Relaxed point defects in Al2CO (R-3m)

Each is one defect in a periodic cell, named by the atoms that it adds and removes. Nearby atoms may have rearranged, and its site needn't be the most stable one. Unless it was free, the lattice is the bulk crystal's, which may come from another functional.

One interstitial Na atom (Al48C24NaO24, charge -1), loosely relaxed in r2SCAN:
97
Lattice="-9.1875 -5.3044 0 -9.1875 5.3044 0 3.0625 -3.5363 -9.7519" pbc="T T T"
Al -10.698 -6.17 -9.728
Al -7.648 -6.171 -9.74
Al -4.595 -6.196 -9.73
Al -15.306 -3.529 -9.73
Al -12.254 -3.54 -9.732
Al -9.198 -3.526 -9.74
Al -6.171 -3.5 -9.725
Al 0.047 -3.511 -9.735
Al -10.724 -0.895 -9.737
Al -7.664 -0.866 -9.736
Al -4.617 -0.856 -9.717
O -9.173 -5.263 -8.813
O -6.181 -5.316 -8.771
O -13.816 -2.678 -8.802
O -10.701 -2.682 -8.818
O 1.582 -2.652 -8.802
O -7.702 -2.638 -8.802
O -9.133 -0.024 -8.765
O -6.143 0.047 -8.784
O -3.071 0.067 -8.752
O -3.067 -5.72 -8.689
O -1.181 -2.454 -8.734
O -4.943 -2.437 -8.711
Na -3.069 -3.509 -8.628
Al -9.189 -5.29 -6.951
Al -10.728 -2.649 -6.959
Al -3.064 -5.405 -6.894
Al -6.141 -5.298 -6.931
Al -13.795 -2.637 -6.937
Al -7.666 -2.648 -6.934
Al -4.69 -2.589 -6.893
Al -1.421 -2.593 -6.924
Al 1.542 -2.644 -6.936
Al -9.175 -0.003 -6.92
Al -6.126 0.015 -6.907
Al -3.066 0.02 -6.915
C -3.052 -3.521 -6.279
C -7.67 -6.181 -6.152
C -12.254 -3.508 -6.161
C -9.201 -3.528 -6.161
C -6.155 -3.546 -6.122
C -13.815 -0.882 -6.113
C -10.695 -0.898 -6.122
C -7.64 -0.881 -6.1
C -1.526 -0.853 -6.132
C -4.605 -0.845 -6.066
C -9.162 1.766 -6.131
C -6.125 1.772 -6.098
Al -10.705 -4.42 -4.867
Al -7.667 -4.421 -4.859
Al -4.61 -4.436 -4.86
Al -9.24 -1.799 -4.899
Al -3.011 -1.789 -4.92
Al -15.317 -1.733 -4.875
Al -10.714 0.879 -4.871
Al -7.725 0.937 -4.88
Al -4.522 0.943 -4.886
Al -12.247 -1.783 -4.839
Al -6.156 -1.822 -4.847
Al 0.023 -1.735 -4.842
C -9.182 -5.306 -3.567
C -6.129 -5.323 -3.563
C -13.755 -2.652 -3.593
C -7.661 -2.69 -3.613
C -4.595 -2.696 -3.642
C -10.703 -2.641 -3.565
C -1.554 -2.64 -3.588
C -12.255 -0.002 -3.591
C -9.229 0.037 -3.627
C -3.02 0.035 -3.634
C -7.68 2.664 -3.595
C -6.132 -0.032 -3.185
Al -4.417 -0.971 -2.866
Al -6.126 -3.555 -2.795
Al -12.227 -3.531 -2.787
Al -9.188 -3.546 -2.775
Al -7.843 -0.966 -2.846
Al -16.846 -0.878 -2.766
Al -13.778 -0.882 -2.779
Al -10.729 -0.868 -2.782
Al -1.526 -0.873 -2.784
Al -12.254 1.757 -2.79
Al -9.212 1.786 -2.795
Al -6.126 1.908 -2.782
Al -6.118 -0.185 -1.216
O -4.143 -1.087 -1.055
O -6.13 -3.603 -0.95
O -8.092 -1.064 -1.037
O -6.131 2.183 -0.974
O -9.194 -3.564 -0.905
O -12.177 -3.498 -0.948
O -13.759 -0.855 -0.908
O -10.782 -0.856 -0.91
O -1.466 -0.867 -0.908
O -16.869 -0.849 -0.898
O -12.243 1.734 -0.915
O -9.252 1.818 -0.946

One interstitial Na atom (Al48C24NaO24, atomic moments summing to 0.5 μB), loosely relaxed in r2SCAN:
97
Lattice="-9.1875 -5.3044 0 -9.1875 5.3044 0 3.0625 -3.5363 -9.7519" pbc="T T T"
Al -10.652 -6.186 -9.701
Al -7.619 -6.16 -9.743
Al -4.565 -6.242 -9.696
Al -12.252 -3.578 -9.741
Al -9.19 -3.531 -9.733
Al -6.167 -3.468 -9.693
Al 0.044 -3.481 -9.698
Al -10.75 -0.94 -9.702
Al -7.696 -0.857 -9.738
Al -4.667 -0.87 -9.688
Al -6.125 1.772 -9.723
O -9.149 -5.26 -8.813
O -6.116 -5.284 -8.811
O -13.803 -2.701 -8.801
O -10.71 -2.707 -8.815
O -7.718 -2.623 -8.801
O 1.596 -2.638 -8.8
O -9.196 0.005 -8.801
O -3.069 -0.022 -8.8
O -6.168 0.051 -8.787
O -3.062 -5.676 -8.719
Na -3.078 -3.521 -8.742
O -1.201 -2.467 -8.725
O -4.932 -2.444 -8.703
Al -10.721 -2.662 -6.951
Al -3.061 -5.398 -6.906
Al -9.183 -5.29 -6.946
Al -6.129 -5.289 -6.949
Al -13.79 -2.652 -6.933
Al -7.672 -2.643 -6.93
Al -4.685 -2.591 -6.889
Al -1.434 -2.599 -6.917
Al 1.545 -2.645 -6.932
Al -9.185 0.001 -6.932
Al -6.134 0.02 -6.904
Al -3.066 0.003 -6.933
C -3.058 -3.525 -6.3
C -7.659 -6.178 -6.16
C -12.249 -3.525 -6.162
C -9.195 -3.533 -6.147
C -6.156 -3.544 -6.119
C -13.807 -0.885 -6.129
C -10.699 -0.901 -6.126
C -7.649 -0.875 -6.099
C -1.525 -0.854 -6.129
C -4.609 -0.845 -6.065
C -9.166 1.767 -6.127
C -6.125 1.773 -6.089
Al -10.702 -4.423 -4.864
Al -7.666 -4.425 -4.862
Al -4.608 -4.44 -4.865
Al -9.237 -1.797 -4.898
Al -6.158 -1.827 -4.86
Al -3.016 -1.784 -4.916
Al -15.315 -1.711 -4.903
Al -10.717 0.879 -4.869
Al -7.73 0.933 -4.887
Al -4.517 0.934 -4.894
Al -12.238 -1.78 -4.845
Al 0.015 -1.735 -4.846
C -9.185 -5.306 -3.562
C -6.128 -5.325 -3.571
C -7.656 -2.684 -3.596
C -4.6 -2.691 -3.631
C -13.742 -2.645 -3.601
C -10.703 -2.645 -3.569
C -1.556 -2.644 -3.597
C -12.25 0.002 -3.593
C -9.215 0.028 -3.603
C -3.036 0.026 -3.608
C -7.69 2.67 -3.599
C -6.133 -0.005 -3.241
Al -4.45 -0.97 -2.872
Al -6.124 1.934 -2.86
Al -6.126 -3.564 -2.789
Al -12.223 -3.528 -2.779
Al -9.186 -3.544 -2.774
Al -7.812 -0.964 -2.845
Al -16.847 -0.879 -2.769
Al -13.774 -0.882 -2.785
Al -10.724 -0.873 -2.784
Al -1.533 -0.878 -2.785
Al -12.257 1.761 -2.793
Al -9.217 1.788 -2.789
Al -6.115 -0.009 -1.335
O -6.129 -3.607 -0.94
O -12.175 -3.499 -0.934
O -9.16 -3.531 -0.903
O -16.858 -0.902 -0.897
O -13.771 -0.909 -0.912
O -7.674 -0.882 -0.907
O -4.567 -0.907 -0.921
O -1.543 -0.861 -0.908
O -10.711 -0.847 -0.91
O -12.28 1.771 -0.915
O -9.257 1.82 -0.935
O -6.12 1.782 -0.916

One interstitial Mg atom (Al48C24MgO24, charge +2), loosely relaxed in r2SCAN:
97
Lattice="-9.1875 -5.3044 0 -9.1875 5.3044 0 3.0625 -3.5363 -9.7519" pbc="T T T"
Al -10.666 -6.19 -9.71
Al -7.633 -6.18 -9.742
Al -4.579 -6.241 -9.703
Al -12.251 -3.571 -9.742
Al -9.191 -3.541 -9.736
Al -6.167 -3.493 -9.703
Al 0.042 -3.513 -9.707
Al -10.736 -0.939 -9.71
Al -7.682 -0.875 -9.738
Al -4.652 -0.873 -9.698
Al -6.125 1.759 -9.726
O -9.162 -5.291 -8.819
O -6.112 -5.287 -8.823
O -13.792 -2.689 -8.807
O -10.717 -2.694 -8.822
O 1.57 -2.658 -8.806
O -7.695 -2.636 -8.807
O -1.335 -2.561 -8.759
O -9.203 -0.004 -8.811
O -6.153 0.02 -8.792
O -3.066 -0.04 -8.812
O -3.063 -5.525 -8.75
O -4.802 -2.53 -8.735
Mg -3.079 -3.529 -8.579
Al -6.134 -5.299 -6.951
Al -3.064 -5.435 -6.874
Al -9.179 -5.296 -6.943
Al -13.792 -2.662 -6.93
Al -10.722 -2.672 -6.949
Al -7.674 -2.654 -6.927
Al 1.548 -2.656 -6.929
Al -4.713 -2.585 -6.859
Al -1.402 -2.593 -6.893
Al -9.184 -0.013 -6.93
Al -6.133 0.008 -6.9
Al -3.061 -0.003 -6.934
C -3.057 -3.526 -6.416
C -7.658 -6.189 -6.164
C -12.249 -3.534 -6.164
C -9.196 -3.54 -6.151
C -6.161 -3.557 -6.116
C -13.815 -0.896 -6.129
C -10.698 -0.912 -6.127
C -7.65 -0.886 -6.103
C -4.603 -0.851 -6.068
C -1.521 -0.859 -6.132
C -9.16 1.751 -6.126
C -6.125 1.761 -6.091
Al -10.699 -4.429 -4.865
Al -7.672 -4.435 -4.862
Al -9.24 -1.813 -4.901
Al -6.171 -1.834 -4.855
Al -3.008 -1.771 -4.913
Al -15.319 -1.722 -4.907
Al -10.692 0.855 -4.857
Al -7.727 0.921 -4.893
Al -4.512 0.928 -4.903
Al -4.64 -4.469 -4.85
Al -12.238 -1.804 -4.833
Al 0.029 -1.737 -4.837
C -9.183 -5.316 -3.562
C -6.127 -5.333 -3.565
C -13.741 -2.658 -3.594
C -10.708 -2.657 -3.562
C -7.659 -2.694 -3.589
C -4.595 -2.706 -3.644
C -1.552 -2.659 -3.609
C -12.252 -0.005 -3.61
C -9.218 0.016 -3.597
C -3.031 0.013 -3.607
C -7.687 2.66 -3.594
C -6.132 -0.024 -3.268
Al -7.813 -0.972 -2.866
Al -4.45 -0.982 -2.903
Al -6.123 1.914 -2.885
Al -9.191 -3.556 -2.779
Al -6.126 -3.57 -2.79
Al -12.225 -3.545 -2.777
Al -16.846 -0.886 -2.774
Al -13.772 -0.892 -2.792
Al -10.732 -0.884 -2.79
Al -1.526 -0.892 -2.794
Al -12.253 1.749 -2.805
Al -9.213 1.777 -2.79
Al -6.113 -0.019 -1.387
O -6.126 -3.572 -0.927
O -12.21 -3.533 -0.918
O -9.168 -3.535 -0.899
O -16.848 -0.909 -0.896
O -13.776 -0.915 -0.911
O -10.712 -0.862 -0.91
O -7.652 -0.877 -0.906
O -4.586 -0.908 -0.93
O -1.544 -0.885 -0.909
O -6.119 1.746 -0.914
O -12.272 1.767 -0.915
O -9.225 1.792 -0.923

One interstitial Mg atom (Al48C24MgO24), loosely relaxed in r2SCAN:
97
Lattice="-9.1875 -5.3044 0 -9.1875 5.3044 0 3.0625 -3.5363 -9.7519" pbc="T T T"
Al -10.708 -6.152 -9.742
Al -7.656 -6.183 -9.739
Al -4.615 -6.216 -9.724
Al -12.252 -3.533 -9.734
Al -9.185 -3.528 -9.745
Al -6.154 -3.521 -9.732
Al 0.029 -3.534 -9.738
Al -10.704 -0.918 -9.73
Al -7.655 -0.878 -9.736
Al -4.605 -0.841 -9.731
Al -6.129 1.771 -9.732
O -9.176 -5.272 -8.819
O -6.174 -5.315 -8.779
O -13.809 -2.662 -8.798
O -10.705 -2.667 -8.817
O 1.565 -2.664 -8.803
O -7.686 -2.643 -8.804
O -9.145 -0.029 -8.771
O -6.138 0.036 -8.788
O -3.068 0.07 -8.752
O -3.066 -5.621 -8.718
O -4.876 -2.467 -8.708
O -1.245 -2.483 -8.727
Mg -3.063 -3.49 -8.619
Al -9.188 -5.289 -6.951
Al -10.724 -2.652 -6.954
Al -3.065 -5.426 -6.89
Al -6.145 -5.298 -6.936
Al 1.542 -2.651 -6.934
Al -13.795 -2.64 -6.931
Al -7.667 -2.65 -6.933
Al -4.717 -2.571 -6.872
Al -1.391 -2.574 -6.901
Al -9.173 -0.008 -6.921
Al -6.126 0.016 -6.903
Al -3.064 0.024 -6.914
C -3.052 -3.511 -6.433
C -7.67 -6.185 -6.158
C -12.251 -3.507 -6.157
C -9.2 -3.529 -6.161
C -6.159 -3.551 -6.115
C -13.818 -0.881 -6.118
C -10.695 -0.899 -6.121
C -7.638 -0.882 -6.094
C -4.605 -0.837 -6.052
C -1.525 -0.845 -6.122
C -9.16 1.756 -6.124
C -6.124 1.769 -6.091
Al -4.642 -4.457 -4.852
Al -10.702 -4.421 -4.861
Al -7.674 -4.423 -4.86
Al -9.235 -1.804 -4.893
Al -3.014 -1.764 -4.911
Al -15.319 -1.733 -4.881
Al -10.688 0.862 -4.864
Al -7.73 0.938 -4.879
Al -4.509 0.948 -4.884
Al -12.244 -1.792 -4.834
Al -6.167 -1.83 -4.843
Al 0.034 -1.73 -4.835
C -4.592 -2.7 -3.659
C -9.182 -5.31 -3.565
C -6.128 -5.325 -3.561
C -13.748 -2.65 -3.602
C -7.661 -2.694 -3.61
C -10.706 -2.648 -3.561
C -1.552 -2.649 -3.608
C -12.251 0.002 -3.614
C -9.22 0.027 -3.615
C -3.029 0.026 -3.62
C -7.682 2.666 -3.604
C -6.134 -0.028 -3.132
Al -4.435 -0.979 -2.861
Al -9.191 -3.551 -2.773
Al -6.126 -3.557 -2.795
Al -12.232 -3.536 -2.781
Al -7.829 -0.974 -2.836
Al -16.846 -0.879 -2.764
Al -13.771 -0.883 -2.783
Al -10.73 -0.873 -2.788
Al -1.527 -0.881 -2.789
Al -12.252 1.754 -2.802
Al -9.207 1.783 -2.794
Al -6.124 1.924 -2.799
Al -6.12 -0.11 -1.183
O -7.999 -1.089 -1.019
O -4.251 -1.11 -1.036
O -6.128 2.252 -1.012
O -9.206 -3.569 -0.902
O -6.127 -3.57 -0.943
O -12.203 -3.519 -0.936
O -10.756 -0.862 -0.914
O -1.496 -0.883 -0.912
O -16.876 -0.833 -0.895
O -13.747 -0.838 -0.912
O -12.231 1.731 -0.919
O -9.229 1.803 -0.94

One interstitial Mg atom (Al48C24MgO24, charge +1, atomic moments summing to 0.5 μB), loosely relaxed in r2SCAN:
97
Lattice="-9.1875 -5.3044 0 -9.1875 5.3044 0 3.0625 -3.5363 -9.7519" pbc="T T T"
Al -10.667 -6.19 -9.722
Al -7.641 -6.202 -9.729
Al -4.58 -6.21 -9.736
Al -6.116 -3.58 -9.72
Al -3.045 -3.585 -9.725
Al -12.205 -3.529 -9.726
Al -9.164 -3.54 -9.738
Al 0.007 -3.54 -9.733
Al 3.047 -3.523 -9.717
Al -10.706 -0.892 -9.741
Al -7.677 -0.871 -9.72
O -9.135 -5.323 -8.804
O -6.129 -5.34 -8.804
O -3.04 -5.344 -8.821
O -13.771 -2.655 -8.785
O -7.665 -2.662 -8.799
O -1.494 -2.681 -8.786
O -10.689 -2.639 -8.818
O 1.53 -2.635 -8.788
O -9.204 0.003 -8.805
O -11.995 -5.185 -8.745
O -4.581 -2.933 -8.738
O -6.349 0.14 -8.725
Mg -4.584 -0.888 -8.576
Al -3.051 -5.325 -6.951
Al -9.157 -5.314 -6.93
Al -6.123 -5.314 -6.93
Al -4.582 -2.795 -6.881
Al -13.765 -2.653 -6.923
Al -7.656 -2.653 -6.944
Al -1.507 -2.673 -6.922
Al -10.699 -2.648 -6.945
Al 1.543 -2.65 -6.896
Al -9.187 -0.006 -6.927
Al -6.229 0.066 -6.865
Al -2.913 0.06 -6.895
C -4.57 -0.88 -6.417
C -9.179 -3.541 -6.161
C -13.767 -0.88 -6.162
C -10.713 -0.89 -6.154
C -7.641 -6.202 -6.086
C -6.147 -3.551 -6.126
C -3.026 -3.569 -6.123
C -12.226 -3.514 -6.125
C -7.676 -0.907 -6.116
C -1.487 -0.907 -6.125
C -9.159 1.761 -6.092
C -6.12 1.799 -6.054
Al -7.648 -4.385 -4.896
Al -12.217 -1.781 -4.863
Al -9.188 -1.781 -4.861
Al -6.154 -1.814 -4.855
Al -3.019 -1.801 -4.862
Al -15.21 -1.723 -4.887
Al -0.06 -1.73 -4.879
Al -10.75 0.839 -4.891
Al -4.531 0.883 -4.899
Al -4.571 -4.461 -4.832
Al -10.67 -4.393 -4.835
Al -7.684 0.81 -4.842
C -9.2 -5.297 -3.601
C -6.072 -5.313 -3.6
C -10.698 -2.666 -3.563
C -7.642 -2.682 -3.564
C -4.581 -2.659 -3.613
C -13.735 -2.645 -3.61
C -1.547 -2.64 -3.605
C -6.11 -0.053 -3.646
C -12.225 -0.009 -3.561
C -9.177 -0.043 -3.596
C -3.066 -0.01 -3.607
C -7.647 2.625 -3.148
Al -5.968 1.67 -2.857
Al -12.227 -3.547 -2.791
Al -9.173 -3.54 -2.772
Al -6.1 -3.548 -2.792
Al -13.745 -0.898 -2.778
Al -10.706 -0.907 -2.777
Al -7.643 -0.916 -2.792
Al -4.58 -0.907 -2.806
Al -1.536 -0.88 -2.792
Al -16.827 -0.742 -2.846
Al -9.328 1.679 -2.833
Al -12.247 1.766 -2.791
Al -7.637 2.635 -1.212
O -16.829 -0.689 -0.974
O -5.922 1.641 -0.98
O -9.36 1.663 -0.967
O -12.221 -3.547 -0.91
O -9.183 -3.541 -0.897
O -6.097 -3.545 -0.913
O -13.725 -0.883 -0.927
O -10.702 -0.906 -0.902
O -7.642 -0.927 -0.935
O -4.581 -0.91 -0.919
O -1.553 -0.864 -0.931
O -12.253 1.78 -0.913

One interstitial S atom (Al48C24O24S, charge -2), loosely relaxed in r2SCAN:
97
Lattice="-9.1875 -5.3044 0 -9.1875 5.3044 0 3.0625 -3.5363 -9.7519" pbc="T T T"
Al -4.581 -6.279 -9.705
Al -10.641 -6.153 -9.704
Al -7.624 -6.166 -9.749
Al -12.263 -3.571 -9.745
Al -6.184 -3.475 -9.69
Al 0.072 -3.475 -9.703
Al -10.722 -0.968 -9.698
Al -7.678 -0.863 -9.742
Al -4.681 -0.842 -9.683
Al -6.128 1.77 -9.74
O -6.155 -5.323 -8.804
O -9.119 -5.203 -8.843
O -13.844 -2.764 -8.817
O -10.678 -2.763 -8.836
O -7.777 -2.629 -8.824
O 1.657 -2.632 -8.823
O -9.139 -0.029 -8.788
O -3.095 0.041 -8.786
O -6.202 0.106 -8.805
O -3.058 -6.043 -8.725
O -5.244 -2.263 -8.685
O -0.884 -2.275 -8.721
S -3.069 -3.528 -8.504
Al -9.191 -5.303 -6.976
Al -3.063 -5.259 -7.014
Al -4.553 -2.673 -6.986
Al -1.571 -2.671 -7.015
Al -13.787 -2.648 -6.95
Al -10.724 -2.649 -6.97
Al -7.655 -2.647 -6.955
Al 1.529 -2.646 -6.956
Al -6.116 -5.298 -6.95
Al -9.196 0.004 -6.931
Al -6.127 0.001 -6.915
Al -3.069 -0.011 -6.928
C -7.662 -6.182 -6.182
C -12.248 -3.527 -6.177
C -9.191 -3.534 -6.175
C -6.127 -3.546 -6.16
C -13.784 -0.877 -6.162
C -10.721 -0.881 -6.162
C -1.532 -0.88 -6.164
C -9.198 1.776 -6.166
C -7.647 -0.877 -6.105
C -4.605 -0.872 -6.083
C -6.131 1.763 -6.098
C -3.061 -3.54 -5.881
Al -10.701 -4.424 -4.897
Al -7.659 -4.429 -4.901
Al -4.562 -4.423 -4.862
Al -6.102 -1.889 -4.911
Al -9.221 -1.778 -4.905
Al -3.028 -1.801 -4.871
Al -0.029 -1.761 -4.902
Al -15.31 -1.73 -4.905
Al -12.246 -1.726 -4.903
Al -10.754 0.893 -4.863
Al -7.763 0.948 -4.905
Al -4.504 0.934 -4.899
C -9.185 -5.297 -3.592
C -6.126 -5.337 -3.595
C -13.762 -2.655 -3.619
C -7.649 -2.665 -3.621
C -10.691 -2.637 -3.609
C -9.2 0.024 -3.605
C -3.049 0.019 -3.604
C -7.675 2.657 -3.619
C -4.628 -2.662 -3.546
C -1.539 -2.618 -3.535
C -12.251 -0.023 -3.512
C -6.125 0.01 -2.997
Al -6.141 -3.576 -2.81
Al -12.213 -3.511 -2.83
Al -9.176 -3.533 -2.816
Al -16.855 -0.89 -2.812
Al -13.782 -0.904 -2.793
Al -10.71 -0.882 -2.792
Al -7.763 -0.942 -2.805
Al -4.486 -0.937 -2.785
Al -1.524 -0.859 -2.793
Al -12.262 1.769 -2.801
Al -9.211 1.795 -2.806
Al -6.126 1.901 -2.802
O -6.16 -3.697 -0.997
O -12.115 -3.458 -1.009
Al -6.126 0.01 -0.964
O -9.292 1.837 -0.985
O -9.152 -3.536 -0.939
O -7.795 -0.959 -0.91
O -16.88 -0.915 -0.932
O -13.786 -0.924 -0.922
O -4.441 -0.943 -0.894
O -10.69 -0.845 -0.921
O -1.538 -0.834 -0.92
O -12.284 1.771 -0.925
O -6.12 1.942 -0.906
Al -12.252 0.005 0

One interstitial S atom (Al48C24O24S), loosely relaxed in r2SCAN:
97
Lattice="-9.1875 -5.3044 0 -9.1875 5.3044 0 3.0625 -3.5363 -9.7519" pbc="T T T"
Al -4.662 -6.238 -9.745
Al -12.317 -3.573 -9.747
Al -3.068 -3.469 -9.732
Al -0.001 -3.463 -9.742
Al -7.601 -0.925 -9.742
O -3.042 -5.344 -8.958
O -6.128 -5.348 -8.862
O -10.725 -2.629 -8.944
O -4.572 -2.648 -8.851
O -9.211 -0.018 -8.93
O -6.15 -0.021 -8.859
O -3.07 0.028 -8.861
O -9.163 -5.281 -8.842
O -13.932 -2.742 -8.772
O -7.527 -2.731 -8.791
O 1.499 -2.649 -8.844
O -1.513 -2.48 -8.79
Al -3.026 -5.33 -7.07
Al -9.172 -5.295 -6.969
Al -6.151 -5.325 -7.005
Al -13.817 -2.691 -6.953
Al -7.647 -2.694 -6.984
Al -4.592 -2.652 -6.96
Al 1.522 -2.657 -6.972
Al -10.721 -2.64 -7.038
Al -1.513 -2.633 -6.984
Al -9.216 -0.003 -7.025
Al -6.13 0.025 -7.002
Al -3.069 0.031 -7.004
C -3.037 -3.565 -6.282
C -13.773 -0.902 -6.258
C -7.659 -6.199 -6.184
C -6.127 -3.57 -6.217
C -12.244 -3.523 -6.212
C -9.201 -3.526 -6.213
C -10.721 -0.894 -6.214
C -7.679 -0.883 -6.248
C -4.598 -0.852 -6.243
C -1.522 -0.852 -6.198
C -9.193 1.76 -6.208
C -6.156 1.759 -6.154
Al -4.582 -4.646 -5.021
Al -6.328 -1.648 -4.984
Al -2.878 -1.63 -4.978
Al -10.704 -4.387 -4.926
Al -7.617 -4.416 -4.896
Al -15.338 -1.799 -4.893
Al -12.234 -1.792 -4.938
Al -9.227 -1.768 -4.935
Al 0.024 -1.76 -4.895
Al -4.61 0.847 -4.89
Al -10.752 0.889 -4.937
Al -7.691 0.903 -4.913
S -4.602 -2.656 -4.003
C -9.188 -5.307 -3.614
C -6.122 -5.312 -3.603
C -13.79 -2.656 -3.622
C -10.724 -2.657 -3.644
C -7.654 -2.658 -3.61
C -1.543 -2.65 -3.611
C -12.255 0.001 -3.621
C -9.193 -0.005 -3.628
C -6.132 -0.012 -3.595
C -3.077 -0.005 -3.598
C -7.667 2.649 -3.621
Al -12.25 -3.521 -2.841
Al -9.206 -3.538 -2.84
Al -16.855 -0.899 -2.823
Al -13.778 -0.887 -2.813
Al -10.715 -0.9 -2.846
Al -7.669 -0.891 -2.804
Al -1.536 -0.879 -2.804
Al -9.185 1.762 -2.837
Al -6.141 1.775 -2.829
Al -6.267 -3.625 -2.64
Al -4.604 -0.726 -2.627
Al -12.111 1.682 -2.646
C -4.597 -2.658 -2.265
O -9.256 -3.554 -0.957
O -12.227 -3.476 -0.957
O -10.685 -0.933 -0.961
O -9.133 1.756 -0.954
O -6.509 -3.763 -0.863
O -16.887 -0.936 -0.948
O -13.767 -0.913 -0.947
O -7.688 -0.874 -0.939
O -1.521 -0.869 -0.942
O -11.894 1.559 -0.859
O -6.147 1.822 -0.948
O -4.598 -0.478 -0.84
Al -4.583 -2.65 -0.253
Al -10.722 -2.654 -0.052
Al -13.776 -2.621 -0.032
Al -12.191 -0.039 0
Al -9.166 -0.015 -0.027
Al -0.03 -0.016 -0.032
Al -7.661 2.647 -0.043

One interstitial S atom (Al48C24O24S, charge -1, atomic moments summing to 0.6 μB), loosely relaxed in r2SCAN:
97
Lattice="-9.1875 -5.3044 0 -9.1875 5.3044 0 3.0625 -3.5363 -9.7519" pbc="T T T"
O -3.05 -5.364 -8.956
O -6.118 -5.365 -8.869
O -10.727 -2.627 -8.935
O -9.22 -0.021 -8.921
O -6.171 -0.023 -8.865
O -3.057 0.047 -8.868
O -9.153 -5.265 -8.844
O -13.949 -2.76 -8.757
O -7.513 -2.736 -8.784
O -4.563 -2.651 -8.84
O 1.488 -2.652 -8.844
O -1.493 -2.442 -8.779
Al -3.032 -5.334 -7.067
Al -9.165 -5.289 -6.969
Al -6.155 -5.341 -7.016
Al -10.72 -2.651 -7.023
Al -7.65 -2.698 -6.986
Al 1.518 -2.659 -6.971
Al -1.501 -2.628 -6.987
Al -9.213 0.005 -7.01
Al -6.139 0.031 -7.01
Al -3.064 0.045 -7.013
Al -13.821 -2.701 -6.943
Al -4.591 -2.653 -6.927
C -3.013 -3.575 -6.319
C -13.775 -0.91 -6.265
C -7.682 -0.885 -6.253
C -4.597 -0.824 -6.287
C -7.662 -6.204 -6.183
C -6.145 -3.594 -6.248
C -12.242 -3.52 -6.2
C -9.2 -3.526 -6.204
C -10.72 -0.898 -6.221
C -1.516 -0.843 -6.208
C -9.189 1.761 -6.197
C -6.164 1.759 -6.148
Al -4.596 -4.668 -5.021
Al -6.348 -1.633 -4.977
Al -2.855 -1.611 -4.976
Al -10.702 -4.388 -4.917
Al -7.602 -4.411 -4.884
Al -15.342 -1.802 -4.887
Al -12.235 -1.791 -4.933
Al -9.226 -1.769 -4.93
Al 0.027 -1.759 -4.89
Al -4.611 0.827 -4.878
Al -10.768 0.903 -4.926
Al -7.689 0.907 -4.902
S -4.591 -2.65 -4.156
C -9.186 -5.308 -3.608
C -6.118 -5.307 -3.612
C -13.792 -2.657 -3.618
C -10.722 -2.655 -3.64
C -7.646 -2.656 -3.618
C -1.549 -2.647 -3.62
C -12.259 0.008 -3.637
C -9.194 -0.005 -3.626
C -6.129 -0.02 -3.601
C -3.082 -0.01 -3.604
C -7.667 2.648 -3.614
Al -12.252 -3.529 -2.842
Al -9.194 -3.536 -2.841
Al -16.846 -0.892 -2.819
Al -13.775 -0.88 -2.82
Al -10.724 -0.89 -2.848
Al -7.664 -0.893 -2.804
Al -1.544 -0.881 -2.805
Al -9.197 1.764 -2.833
Al -6.137 1.765 -2.824
Al -6.178 -3.575 -2.641
Al -4.605 -0.83 -2.62
Al -12.202 1.734 -2.649
C -4.6 -2.664 -1.971
O -9.289 -3.563 -0.961
O -12.213 -3.444 -0.963
O -10.661 -0.959 -0.964
O -13.756 -0.907 -0.954
O -9.099 1.751 -0.953
O -6.662 -3.855 -0.928
O -16.908 -0.968 -0.946
O -7.683 -0.871 -0.94
O -1.532 -0.865 -0.945
O -4.607 -0.306 -0.89
O -11.738 1.468 -0.927
O -6.161 1.853 -0.945
Al -10.719 -2.654 -0.059
Al -4.589 -2.652 -0.052
Al -7.736 -2.725 -0.019
Al -13.771 -2.608 -0.036
Al -15.399 -0.04 -0.024
Al -12.166 -0.045 -0.036
Al -9.156 -0.016 -0.023
Al -0.039 -0.022 -0.036
Al -6.132 0.093 -0.003
Al -3.074 0.102 -0.02
Al -10.653 2.592 -0.018
Al -7.662 2.644 -0.037
